Relaxed surfaces of MoGe3O9 (P1)

Miller indices refer to the conventional cell with roughly a = 5.1 Å, b = 5.1 Å, c = 6.5 Å, alpha = 82.6°, beta = 75.0°, gamma = 80.4°. A slab's termination, or an adsorbate's site, needn't be the most stable one. Unless it was free, the lattice is the bulk crystal's, which may come from another functional.

A (100) slab (9 Ge, 3 Mo and 27 O atoms), relaxed in r2SCAN with the first 15 atoms held:
39
Lattice="5.0633 0 0 0.8167 6.362 0 0 0 28.355" pbc="T T F"
O 2.499 4 11.519
O 3.102 1.769 12.063
Ge 4.035 3.576 12.414
O 4.681 5.243 12.556
O 0.476 2.692 13.018
Ge 3.159 0.333 13.142
O 1.526 0.107 13.697
O 3.059 3.659 14.069
Ge 0.627 1.464 14.315
O 4.063 0.916 14.547
O 0.71 4.647 15.483
Mo 2.283 3.856 15.642
O 1.511 2.087 15.699
O 3.256 5.257 16.292
O 3.859 3.025 16.836
O 2.739 0.766 7.098
O 3.603 3.91 7.251
Ge 3.358 2.264 7.917
Ge 3.39 5.549 7.998
O 4.923 1.719 8.431
O 1.725 5.42 8.468
O 2.283 2.499 9.304
Ge 5.091 0.242 9.402
O 4.331 5.829 9.463
O 5.014 3.361 10.736
O 0.867 0.744 10.847
Mo 1.518 2.589 10.966
O 4.603 0.185 17.221
Ge 4.788 4.862 17.274
O 1.255 3.918 17.723
Ge 3.866 1.581 17.91
O 2.236 1.374 18.459
O 4.095 4.925 18.927
Ge 1.305 2.715 19.07
O 4.762 2.123 19.326
O 1.972 3.477 20.468
Mo 3.258 4.863 20.576
O 2.502 6.333 20.929
O 4.364 4.564 21.81
